Relaxed structures: amorphous SiO2/HfO2 with an oxide layer of 50% Sr and 50% U

Each slab has the added oxide between SiO2 below and HfO2 above. Learned potentials melted, quenched and relaxed it. DFT then relaxed only its middle, for up to 12 steps.

A slab (Hf24O112Si24Sr4U4), relaxed in r2SCAN:
168
Lattice="10.5 0 0 0 10.5 0 0 0 30" pbc="T T F"
O 1.002 2.716 5.449
O 2.104 0.169 5.511
O 2.278 7.878 5.47
O 9.487 4.816 5.566
O 1.642 5.239 5.577
O 3.65 2.209 5.714
O 10.461 9.365 5.773
Si 0.465 4.179 5.991
Si 2.14 1.703 6.063
Si 1.547 9.244 6.052
O 7.857 9.764 6.119
O 6.905 5.936 6.214
O 4.192 6.049 6.156
Si 2.596 6.413 6.175
O 9.032 7.354 6.157
O 5.622 3.816 6.313
Si 8.516 5.862 6.427
O 6.033 1.217 6.485
Si 9.152 8.893 6.585
Si 4.952 2.414 6.661
Si 5.515 5.344 6.828
Si 6.982 0.121 7.188
O 0.287 3.91 7.581
O 2.01 1.713 7.699
O 2.138 6.531 7.73
O 1.738 9.137 7.656
O 8.753 5.523 7.991
O 6.092 9.52 8.018
O 8.085 0.843 8.171
O 4.447 2.524 8.212
O 9.304 9.105 8.22
O 5.449 5.414 8.464
O 3.814 0.083 8.579
Si 2.284 7.912 8.553
Si 3.244 1.565 8.742
Si 9.769 4.477 8.681
O 3.886 8.082 8.801
Si 4.805 9.402 8.989
Si 8.973 10.363 9.206
O 8.817 3.341 9.352
Si 5.787 4.914 9.939
O 10.082 0.624 10.013
O 0.059 5.072 9.966
O 1.499 7.989 9.979
O 6.119 3.28 10.059
O 2.905 2.002 10.265
O 8.038 9.519 10.292
Si 7.697 3.585 10.496
O 7.289 5.226 10.604
O 5.126 9.511 10.562
O 4.591 5.554 10.74
O 2.298 4.977 11.314
Si 0.735 5.197 11.398
Si 1.588 7.86 11.584
Si 3.391 2.177 11.799
Si 7.785 9.273 11.832
O 8.108 2.969 11.894
O 0.435 6.714 12.015
O 3.027 7.306 12
Sr 10.139 1.629 12.072
Si 3.655 5.755 12.06
Si 5.199 10.1 12.057
O 4.285 0.893 12.239
O 7.083 7.841 12.201
O 4.126 3.522 12.345
O 6.763 10.443 12.34
O 1.18 9.14 12.501
O 0.098 4.378 12.68
O 9.118 9.399 12.738
O 2.056 2.184 12.763
O 5.111 6.186 13.017
O 4.857 8.913 13.129
Si 5.843 7.607 13.252
Sr 6.458 3.991 13.375
Si 10.461 9.199 13.622
O 2.967 5.402 13.683
Hf 10.142 5.738 14.141
U 2.627 3.589 14.345
O 0.073 0.078 14.464
O 6.917 1.668 14.505
O 10.484 7.783 14.465
O 6.484 7.544 14.739
O 4.449 2.965 14.777
O 8.601 4.757 14.853
O 0.893 4.925 15.371
O 4.098 0.372 15.688
O 1.93 2.322 15.724
U 5.78 1.568 15.933
O 6.271 4.033 16.054
Sr 2.325 7.844 16.135
Hf 10.27 0.606 16.478
O 9.987 2.722 16.491
U 7.445 8.293 16.499
O 8.995 9.646 16.473
O 6.399 9.859 16.543
O 3.074 4.541 16.577
O 8.461 6.754 16.566
U 8.221 4.039 16.934
O 1.451 10.171 16.859
O 7.546 2.144 17.201
Hf 1.234 3.805 17.195
Hf 3.103 0.643 17.374
Hf 4.853 5.108 17.362
O 4.565 7.032 17.437
O 4.819 1.914 17.597
O 9.992 4.848 17.84
O 1.159 7.574 18.022
O 6.796 5.187 18.111
O 1.874 2.02 18.354
O 6.759 8.006 18.537
O 3.753 9.697 18.517
O 9.795 0.89 18.591
O 1.627 4.56 19.068
O 8.337 3.588 19.335
O 4.451 4.723 19.279
Hf 4.803 8.215 19.292
Sr 7.275 1.197 19.666
O 9.431 8.527 19.689
Hf 0.704 1.263 19.798
Hf 0.903 8.102 19.778
Hf 9.999 4.726 19.883
O 3.155 7.209 20.007
Hf 6.702 4.694 20.113
O 8.465 5.988 20.309
Hf 7.727 7.887 20.289
Hf 2.859 5.319 20.358
O 6.047 9.467 20.473
O 5.906 6.569 20.64
O 1.017 9.988 20.574
O 0.238 2.988 20.677
O 5.992 2.968 20.688
O 0.721 6.263 20.681
O 1.997 1.177 22.29
O 7.244 1.173 22.277
O 2.001 4.675 22.296
O 7.247 4.68 22.28
O 1.998 8.17 22.289
O 7.246 8.172 22.284
O 4.718 1.166 22.478
O 9.973 1.176 22.479
O 4.723 4.669 22.486
O 9.974 4.672 22.483
O 4.721 8.166 22.484
O 9.972 8.174 22.477
Hf 0.591 2.924 22.778
Hf 5.834 2.917 22.761
Hf 0.592 6.423 22.774
Hf 5.84 6.419 22.772
Hf 0.589 9.923 22.769
Hf 5.835 9.918 22.767
Hf 3.253 1.165 23.874
Hf 8.5 1.172 23.863
Hf 3.256 4.666 23.88
Hf 8.501 4.672 23.866
Hf 3.253 8.164 23.875
Hf 8.504 8.173 23.866
O 7.209 2.925 24.229
O 7.211 6.424 24.245
O 1.962 9.922 24.241
O 7.209 9.928 24.235
O 1.961 2.917 24.253
O 4.405 2.912 24.297
O 9.649 2.921 24.299
O 1.961 6.425 24.251
O 4.405 6.414 24.302
O 9.65 6.425 24.293
O 4.404 9.915 24.299
O 9.65 9.923 24.292

A slab (Hf24O112Si24Sr4U4), relaxed in r2SCAN:
168
Lattice="10.5 0 0 0 10.5 0 0 0 30" pbc="T T F"
O 3.56 4.599 5.301
O 1.228 3.155 5.504
O 5.62 2.829 5.628
O 6.222 5.467 5.556
O 1.014 5.761 5.654
O 0.452 0.403 5.899
Si 5.069 4.354 5.948
O 6.392 0.08 6.012
Si 2.032 4.522 5.953
O 8.871 6.285 5.969
O 6.923 8.059 6.077
O 0.21 8.219 6.159
Si 7.275 6.494 6.311
Si 0.953 1.858 6.465
Si 10.4 6.647 6.456
Si 6.131 1.59 6.58
Si 10.399 9.663 6.832
Si 7.186 9.444 6.891
O 8.786 9.761 7.002
O 2.431 1.623 7.075
O 7.603 1.926 7.139
O 10.278 2.245 7.519
O 4.848 4.446 7.555
O 2.263 4.556 7.565
O 5.017 1.381 7.733
O 8.531 4.134 7.895
O 7.056 6.276 7.902
Si 8.781 2.547 8.027
O 0.083 6.417 8.066
Si 3.51 1.493 8.267
O 0.661 9.747 8.277
O 6.623 9.384 8.427
Si 3.548 4.322 8.524
Si 7.683 5.137 8.833
O 3.064 0.186 9.076
O 3.448 2.837 9.171
Si 1.567 10.231 9.538
O 8.793 2.055 9.569
Si 10.138 6.517 9.62
O 5.423 7.235 9.555
O 6.444 4.649 9.757
O 3.815 5.298 9.769
Si 6.017 8.715 9.807
O 8.744 5.709 9.916
O 9.801 8.053 10.004
O 0.786 1.002 10.2
Si 5.293 5.793 10.28
O 4.829 9.544 10.518
O 0.721 5.774 10.554
Si 9.755 1.372 10.741
O 2.074 9.151 10.651
O 7.282 8.551 10.8
O 9.098 10.409 11.013
Si 8.831 8.837 11.068
Si 3.483 9.505 11.474
O 5.578 5.806 11.822
O 9.889 2.327 11.989
Si 0.977 5.623 12.156
O 3.272 0.403 12.3
Sr 7.493 4.265 12.359
O 9.194 8.211 12.517
O 2.166 4.686 12.597
O 1.171 7.154 12.708
O 3.775 8.519 12.723
Sr 1.754 2.307 12.895
O 10.03 5.167 12.905
O 5.934 0.027 13.377
Si 0.004 8.01 13.433
Sr 4.142 6.189 13.634
O 0.586 9.435 13.884
O 5.689 4.062 13.968
U 4.399 10.182 14.245
O 4.131 1.905 14.447
Si 9.724 5.486 14.493
O 10.014 7.086 14.713
O 8.215 5.018 14.764
O 5.334 8.251 14.822
Si 5.38 2.814 14.906
O 6.81 2.096 15.314
O 0.223 4.732 15.501
O 8.983 0.084 15.649
O 2.51 6.724 15.582
O 0.771 1.651 15.664
O 2.79 10.004 15.722
Hf 0.7 10.166 15.669
O 5.293 0.163 16.243
O 6.258 6.353 16.316
Si 5.864 7.97 16.319
O 5.116 3.555 16.398
U 7.196 4.532 16.696
U 7.583 0.58 16.787
O 8.702 3.009 16.935
Hf 0.347 3.118 16.904
O 2.243 3.914 16.854
O 7.118 8.886 16.854
U 1.47 6.208 16.987
O 0.39 8.746 16.961
O 4.615 8.197 17.35
Hf 3.88 10.116 17.629
O 8.366 5.514 17.779
Hf 3.927 3.754 18.042
O 6.714 1.454 18.229
O 3.471 1.694 18.168
O 0.293 5.068 18.16
O 3.294 5.725 18.199
O 9.191 0.167 18.642
O 5.922 4.808 18.557
O 0.501 2.259 18.715
O 1.374 7.247 18.736
Hf 10.318 8.908 18.928
O 2.189 10.113 18.91
O 5.264 9.935 19.124
O 9.032 7.51 19.268
Sr 5.94 7.615 19.537
Hf 2.225 1.854 19.842
O 5.107 2.834 19.832
O 2.608 3.788 19.767
Hf 9.352 5.586 19.792
O 8.672 3.589 19.924
Hf 5.752 1.011 20.138
Hf 9.383 1.742 20.098
Hf 2.509 5.923 20.056
O 3.538 7.742 20.167
Hf 6.046 4.424 20.557
O 0.63 8.879 20.726
Hf 2.499 9.253 20.726
O 7.62 0.905 20.838
O 4.42 5.506 20.846
O 0.591 5.755 20.826
O 7.51 5.822 20.798
O 3.788 0.645 20.891
O 0.639 1.072 20.897
O 2.364 2.199 22.508
O 5.867 2.203 22.505
O 9.358 2.205 22.509
O 2.38 7.448 22.501
O 5.874 7.452 22.501
O 9.366 7.453 22.508
O 2.373 4.921 22.701
O 5.873 4.923 22.703
O 9.372 4.927 22.711
O 2.369 10.173 22.697
O 5.873 10.176 22.696
O 9.371 10.175 22.7
Hf 0.62 0.789 22.99
Hf 4.121 0.79 22.986
Hf 7.621 0.795 22.988
Hf 0.625 6.037 22.991
Hf 4.124 6.039 22.987
Hf 7.621 6.043 22.993
Hf 2.37 3.453 24.093
Hf 5.869 3.453 24.093
Hf 9.368 3.454 24.098
Hf 2.375 8.701 24.086
Hf 5.874 8.704 24.085
Hf 9.372 8.706 24.091
O 0.614 2.157 24.464
O 4.12 2.159 24.46
O 7.614 2.161 24.466
O 0.624 4.599 24.523
O 4.119 4.603 24.519
O 7.619 4.604 24.523
O 0.629 7.407 24.458
O 4.128 7.41 24.459
O 7.618 7.412 24.465
O 0.622 9.848 24.517
O 4.122 9.852 24.511
O 7.624 9.855 24.514

A slab (Hf24O112Si24Sr4U4), relaxed in r2SCAN:
168
Lattice="10.5 0 0 0 10.5 0 0 0 30" pbc="T T F"
O 8.038 7.598 5.288
O 9.515 9.741 5.311
O 1.297 8.131 5.374
O 1.598 0.231 5.538
O 1.614 5.299 5.491
O 8.597 4.931 5.674
O 2.584 2.646 5.788
O 6.602 9.758 5.767
Si 8.099 9.102 5.918
Si 0.568 9.525 5.871
O 4.185 0.449 6.249
Si 1.216 6.733 6.215
O 0.085 3.268 6.286
Si 1.607 3.85 6.296
Si 8.619 6.443 6.252
Si 2.69 1.112 6.371
Si 9.147 3.828 6.75
O 10.165 6.702 6.654
O 7.977 2.748 6.915
Si 5.559 10.349 6.907
O 2.138 6.81 7.55
O 8.351 9.051 7.53
O 0.426 9.484 7.498
O 7.773 6.522 7.625
O 6.371 1.012 7.654
O 2.039 4.202 7.814
O 2.243 1.185 7.94
O 9.152 0.88 8.115
Si 7.746 1.691 8.111
O 5.19 9.317 8.139
O 9.245 4.48 8.258
Si 9.56 9.828 8.285
Si 2.451 5.575 8.562
Si 8.066 5.465 8.805
O 4.051 5.562 8.808
O 6.657 4.666 8.885
Si 2.473 0.955 9.528
O 7.633 2.317 9.592
Si 5.279 4.959 9.641
O 3.878 0.261 9.844
Si 5.032 9.579 9.792
O 1.618 5.771 9.919
O 9.575 9.451 9.862
O 1.227 0.216 10.227
O 8.643 6.101 10.181
O 2.43 2.393 10.286
O 4.691 3.627 10.306
O 6.452 9.904 10.381
O 5.781 5.896 10.849
O 4.337 8.38 10.76
Si 10.364 10.382 11.019
Si 8.19 2.3 11.1
Si 3.431 3.205 11.207
O 9.324 1.156 11.268
O 8.84 3.772 11.464
Si 1.663 5.747 11.529
Si 9.022 5.363 11.595
Sr 7.871 8.827 11.812
O 2.476 4.353 11.934
O 0.076 5.706 12.02
O 6.911 2.148 12.082
O 2.588 6.919 12.122
Si 3.924 7.903 12.276
O 10.435 9.473 12.313
O 4.157 2.45 12.442
Si 6.145 5.782 12.414
O 7.806 6.042 12.548
Si 5.706 2.693 13.016
O 5.211 6.995 12.976
O 5.834 4.348 13.09
O 3.547 9.051 13.334
O 6.327 9.745 13.427
O 0.824 1.183 13.492
Sr 2.253 3.082 14.284
O 5.673 1.882 14.384
U 1.369 10.142 14.407
O 3.008 0.771 14.684
U 5.14 10.202 14.824
O 10.295 8.846 15.068
O 1.364 6.042 15.509
O 3.972 3.88 15.753
O 5.355 8.594 15.854
O 7.069 0.144 16.029
O 7.57 4.239 16.013
O 2.206 9.202 16.029
O 0.009 0.767 16.111
Sr 6.062 6.263 16.341
Hf 8.943 9.876 16.416
O 1.357 3.075 16.479
O 3.618 6.506 16.639
Sr 5.864 2.575 16.799
U 0.922 7.376 16.753
O 4.583 0.283 16.884
O 7.696 8.268 16.928
Si 0.553 1.894 17.217
O 9.661 6.152 17.221
U 3.055 4.802 17.294
Hf 8.713 4.368 17.478
O 10.133 8.637 17.651
O 9.712 2.557 17.899
Hf 6.322 9.652 17.891
O 5.136 4.585 18.058
O 1.582 6.088 18.244
Hf 3.157 10.005 18.168
O 8.389 10.491 18.239
O 1.432 0.995 18.289
O 7.524 5.739 18.507
Hf 8.611 7.424 18.644
O 1.925 8.52 18.646
O 7.462 3.311 18.743
O 2.623 3.7 18.839
O 4.655 8.793 18.782
O 6.189 0.83 19.081
O 7.019 8.359 19.428
Hf 8.23 1.603 19.522
O 3.473 0.614 19.797
Hf 6.149 4.62 19.855
O 9.912 7.435 20.1
O 4.461 5.957 20.173
O 9.97 1.271 20.321
Hf 1.368 1.005 20.438
Hf 1.249 7.752 20.399
O 4.779 3.237 20.571
Hf 3.106 4.402 20.709
Hf 5.551 7.763 20.68
Hf 5.218 1.095 20.872
O 7.059 2.225 21.084
O 1.93 6.041 21.129
O 6.801 6.191 21.072
O 1.567 9.604 21.127
O 1.965 2.727 21.177
O 5.702 9.679 21.279
O 3.319 0.873 22.777
O 8.57 0.873 22.781
O 3.317 4.373 22.779
O 8.569 4.373 22.783
O 3.319 7.873 22.776
O 8.571 7.872 22.781
O 0.791 0.873 22.969
O 6.041 0.873 22.973
O 0.789 4.374 22.974
O 6.039 4.371 22.973
O 0.79 7.874 22.973
O 6.043 7.872 22.972
Hf 1.905 2.624 23.26
Hf 7.157 2.623 23.265
Hf 1.905 6.125 23.26
Hf 7.156 6.121 23.264
Hf 1.906 9.623 23.258
Hf 7.157 9.623 23.263
Hf 4.569 0.871 24.363
Hf 9.822 0.872 24.364
Hf 4.568 4.371 24.364
Hf 9.819 4.372 24.367
Hf 4.57 7.872 24.36
Hf 9.82 7.873 24.366
O 3.274 2.625 24.735
O 8.526 2.625 24.74
O 3.273 6.127 24.734
O 8.524 6.124 24.739
O 3.275 9.626 24.733
O 8.525 9.625 24.738
O 0.467 2.621 24.787
O 5.716 2.622 24.79
O 0.467 6.123 24.788
O 5.714 6.121 24.785
O 0.468 9.623 24.786
O 5.716 9.621 24.786

A slab (Hf24O112Si24Sr4U4), relaxed in r2SCAN:
168
Lattice="10.5 0 0 0 10.5 0 0 0 30" pbc="T T F"
O 6.117 7.909 5.33
O 3.55 8.438 5.269
O 8.722 7.001 5.502
O 0.806 8.001 5.463
O 2.307 5.9 5.71
O 5.354 0.035 5.928
Si 2.321 7.546 5.891
O 6.654 5.325 5.971
Si 4.986 8.916 5.955
Si 7.18 6.887 6.061
O 6.625 2.439 6.333
Si 10.06 7.42 6.367
O 7.717 10.283 6.797
Si 6.469 0.862 6.853
O 0.992 3.598 6.904
Si 6.401 3.985 6.914
Si 1.484 5.181 6.958
O 0.138 6.085 7.128
O 9.618 8.591 7.419
O 4.889 4.062 7.483
O 7.299 7.582 7.547
O 2.421 7.739 7.506
O 4.834 8.659 7.562
Si 8.091 9.01 7.784
O 7.447 4.266 8.113
Si 1.266 2.675 8.239
O 2.571 5.163 8.184
O 2.777 10.134 8.349
O 0.709 1.144 8.351
O 2.889 2.609 8.43
Si 3.432 8.661 8.356
O 6.251 1.048 8.478
Si 3.678 4.028 8.55
O 7.973 9.533 9.281
Si 1.521 0.132 9.37
O 0.659 3.481 9.495
Si 7.515 4.791 9.673
Si 6.82 0.134 9.758
O 3.759 8.088 9.825
O 7.308 6.322 9.887
Sr 9.537 7.19 9.86
O 0.68 9.457 10.046
O 4.108 4.369 10.075
O 9.062 4.586 10.283
O 6.575 3.688 10.407
O 1.994 1.211 10.582
O 5.834 9.622 10.557
O 7.58 1.192 10.659
Si 10.309 3.712 10.828
Si 4.468 8.877 11.048
Si 5.126 3.612 11.088
O 4.555 2.08 11.176
O 3.586 10.119 11.487
Si 3.263 1.177 11.604
O 9.764 2.371 11.563
O 0.738 4.618 11.82
Si 8.377 1.623 12.004
O 9.359 7.367 12.154
O 4.379 7.939 12.363
Sr 0.092 9.569 12.476
O 5.329 4.232 12.579
O 7.41 2.655 12.817
O 8.541 0.35 12.935
O 2.035 6.722 12.896
O 3.012 1.428 13.174
O 7.754 5.246 13.163
Si 1.164 5.375 13.207
Si 8.902 6.384 13.308
Si 6.715 4.015 13.451
Si 3.171 7.775 13.486
O 2.311 9.134 13.815
O 10.25 5.718 13.957
O 2.068 4.454 14.162
O 0.661 0.79 14.298
Sr 6.562 0.984 14.504
O 8.251 7.39 14.479
O 3.934 7.296 14.811
U 2.31 0.56 15.035
O 6.418 3.56 14.95
O 2.934 2.475 15.709
Si 2.416 4.006 15.687
O 4.118 0.044 15.832
O 8.729 1.364 15.849
O 7.178 9.572 16.19
O 3.587 4.92 16.365
O 6.23 6.339 16.444
U 7.916 7.508 16.412
O 1.004 4.024 16.504
O 9.544 8.955 16.639
Hf 4.157 6.857 16.718
O 2.153 7.721 16.765
O 1.162 0.398 16.978
O 9.971 6.613 16.956
U 8.458 0.366 17.33
Sr 5.912 3.895 17.284
O 6.377 1.345 17.386
Hf 4.866 0.118 17.748
O 5.159 8.502 17.686
U 0.618 7.892 17.894
Hf 0.11 4.032 18.211
O 7.86 7.43 18.347
O 8.673 4.756 18.361
O 3.484 1.279 18.604
O 9.453 2.1 18.555
O 1.205 5.746 18.707
O 3.837 6.296 18.701
Hf 1.278 0.664 18.922
O 10.216 9.672 18.901
O 7.693 9.898 18.914
O 2.213 9.263 18.966
O 1.49 2.737 19.188
Hf 6.223 8.208 19.518
O 6.328 6.034 19.744
O 5.12 9.985 19.741
O 4.756 3.725 19.774
Hf 8.3 5.737 20.025
O 10.008 7.197 20.027
Hf 3.247 2.601 20.256
O 10.203 4.339 20.446
Hf 4.407 5.69 20.399
Hf 9.109 2.447 20.609
Hf 3.444 9.251 20.581
Hf 9.039 9.706 20.58
O 10.399 0.825 20.708
Hf 0.964 5.942 20.654
O 4.806 7.726 20.841
O 2.632 0.675 20.972
O 7.868 0.816 21.038
O 7.748 4.039 21.028
O 2.54 4.474 21.011
O 7.721 8.02 20.963
O 2.22 7.552 21.064
O 3.748 2.483 22.676
O 8.997 2.48 22.674
O 3.749 5.971 22.674
O 8.997 5.977 22.674
O 3.751 9.472 22.67
O 9.004 9.474 22.673
O 1.218 2.475 22.865
O 6.469 2.477 22.868
O 1.219 5.974 22.865
O 6.47 5.975 22.87
O 1.224 9.475 22.872
O 6.474 9.473 22.862
Hf 2.335 0.727 23.155
Hf 7.587 0.727 23.15
Hf 2.338 4.226 23.156
Hf 7.587 4.226 23.156
Hf 2.338 7.724 23.152
Hf 7.59 7.724 23.156
Hf 5 2.475 24.261
Hf 10.249 2.475 24.259
Hf 5.001 5.973 24.262
Hf 10.252 5.974 24.259
Hf 5.003 9.473 24.254
Hf 10.251 9.474 24.261
O 3.704 0.728 24.625
O 8.951 0.729 24.627
O 3.705 4.232 24.635
O 8.956 4.232 24.632
O 3.707 7.725 24.624
O 8.958 7.727 24.631
O 0.894 0.727 24.683
O 6.145 0.722 24.675
O 0.898 4.223 24.682
O 6.149 4.222 24.686
O 0.9 7.722 24.682
O 6.15 7.727 24.682

A slab (Hf24O112Si24Sr4U4), relaxed in r2SCAN:
168
Lattice="10.5 0 0 0 10.5 0 0 0 30" pbc="T T F"
O 10.174 3.996 5.319
O 0.719 6.55 5.386
O 10.313 9.225 5.479
O 7.575 3.194 5.62
O 9.475 1.37 5.71
O 2.319 4.42 5.697
O 6.128 1.006 5.796
Si 9.132 2.937 6.027
O 4.923 3.544 5.971
Si 0.816 5 5.951
Si 0.765 8.012 6.09
O 4.152 6.164 6.239
O 2.261 8.677 6.15
Si 6.217 2.586 6.298
Si 10.264 0.127 6.364
O 5.412 8.695 6.373
O 3.888 0.28 6.55
Si 3.755 4.588 6.47
O 1.303 0.606 6.58
Si 5.433 10.312 6.691
Si 2.505 10.096 6.952
Si 4.936 7.294 7.116
O 0.504 5.069 7.549
O 9.269 3.171 7.631
O 6.242 6.45 7.563
O 0.287 7.834 7.635
O 9.679 10.195 7.826
O 6.409 2.52 7.923
O 3.454 4.271 8.034
O 8.171 8.088 7.984
O 6.099 10.469 8.174
Si 9.75 4.507 8.416
O 4.032 7.667 8.42
Si 9.619 8.668 8.384
O 8.523 5.543 8.543
O 2.544 9.824 8.544
Si 7.463 6.754 8.556
Si 6.594 1.3 8.984
O 8.092 1.311 9.57
Si 3.485 4.525 9.665
O 10.471 8.828 9.785
Si 1.607 9.201 9.833
O 10.119 4.041 9.888
Si 3.928 7.455 10.014
O 7.046 6.98 10.09
O 4.248 5.866 10.189
O 2.028 4.667 10.33
O 2.4 7.861 10.323
O 5.725 1.321 10.366
O 4.319 3.395 10.465
Si 0.809 3.79 10.934
O 4.984 8.253 10.937
O 1.326 2.279 10.991
O 7.337 9.511 10.985
O 1.698 10.223 11.043
Si 6.605 8.097 11.242
Si 4.756 2.16 11.417
U 7.904 0.999 11.611
Si 1.916 1.059 11.889
O 3.536 1.276 11.912
O 8.313 3.136 11.957
O 9.746 0.803 12.065
O 0.243 4.239 12.387
O 5.712 2.524 12.648
O 6.954 7.418 12.64
Sr 6.353 5.054 12.669
Si 9.313 3.788 13.078
O 7.683 0.38 13.399
O 1.414 1.002 13.407
O 8.539 5.039 13.695
O 10.16 9.341 13.972
O 9.574 2.644 14.222
Sr 8.918 7.294 14.191
U 10.043 0.639 14.448
Sr 6.042 1.186 14.924
O 5.401 6.237 14.913
O 4.946 9.016 15.024
Si 5.727 7.705 15.537
O 3.109 3.647 15.622
O 2.559 6.251 15.748
O 8.208 0.564 15.85
O 3.847 0.918 15.765
O 7.284 8.009 15.88
O 0.736 1.372 15.975
O 2.113 8.768 16.239
U 3.925 5.435 16.497
Hf 3.859 9.603 16.722
O 10.047 9.589 16.651
U 2.536 2.129 16.795
O 0.053 7.117 17.003
O 4.911 7.52 17.042
Si 0.784 8.615 17.115
Hf 7.934 9.605 17.12
O 5.32 4.407 17.23
O 5.842 10.187 17.36
O 2.486 0.496 17.81
O 1.115 3.121 17.921
Sr 10.453 0.739 18.521
Si 9.882 6.881 18.495
O 8.899 8.192 18.641
O 3.66 2.7 18.724
O 8.907 5.545 18.675
O 1.102 8.92 18.692
O 8.01 0.105 18.829
O 3.543 5.83 18.789
O 3.894 9.199 18.887
O 9.112 2.623 19
O 6.182 2.081 19.14
Hf 10.415 4.094 19.244
Hf 4.978 7.393 19.207
O 0.65 6.102 19.252
Hf 5.578 0.158 19.439
Hf 5.319 3.913 19.389
O 6.231 5.861 19.468
O 6.385 8.683 19.753
O 1.517 0.693 20.409
Hf 2.376 9.365 20.384
Hf 7.874 2.026 20.472
Hf 2.729 2.278 20.526
O 1.525 3.954 20.502
Hf 8.219 9.293 20.498
Hf 7.932 5.599 20.581
Hf 2.336 5.975 20.567
O 6.865 3.838 20.74
O 4.048 0.534 20.826
O 4.024 7.36 20.93
O 6.777 0.358 21.012
O 9.344 0.457 20.979
O 4.104 3.945 20.974
O 9.375 4.189 21.006
O 8.915 7.391 21.011
O 1.521 7.689 20.99
O 2.878 2.247 22.619
O 8.129 2.249 22.624
O 2.87 5.732 22.622
O 8.12 5.733 22.624
O 2.877 9.236 22.621
O 8.129 9.236 22.622
O 0.152 2.238 22.814
O 5.403 2.242 22.816
O 0.146 5.735 22.818
O 5.396 5.741 22.823
O 0.153 9.233 22.81
O 5.399 9.238 22.817
Hf 4.288 0.491 23.105
Hf 9.539 0.485 23.104
Hf 4.282 3.989 23.109
Hf 9.529 3.985 23.109
Hf 4.282 7.488 23.109
Hf 9.534 7.484 23.106
Hf 1.62 2.238 24.201
Hf 6.871 2.241 24.206
Hf 1.615 5.733 24.205
Hf 6.866 5.738 24.209
Hf 1.619 9.233 24.201
Hf 6.869 9.238 24.203
O 0.472 0.483 24.629
O 2.91 0.49 24.57
O 5.722 0.489 24.632
O 8.162 0.49 24.57
O 0.465 3.985 24.635
O 2.906 3.987 24.58
O 5.715 3.989 24.638
O 8.156 3.989 24.585
O 0.468 7.486 24.634
O 2.907 7.486 24.576
O 5.718 7.493 24.639
O 8.159 7.486 24.575
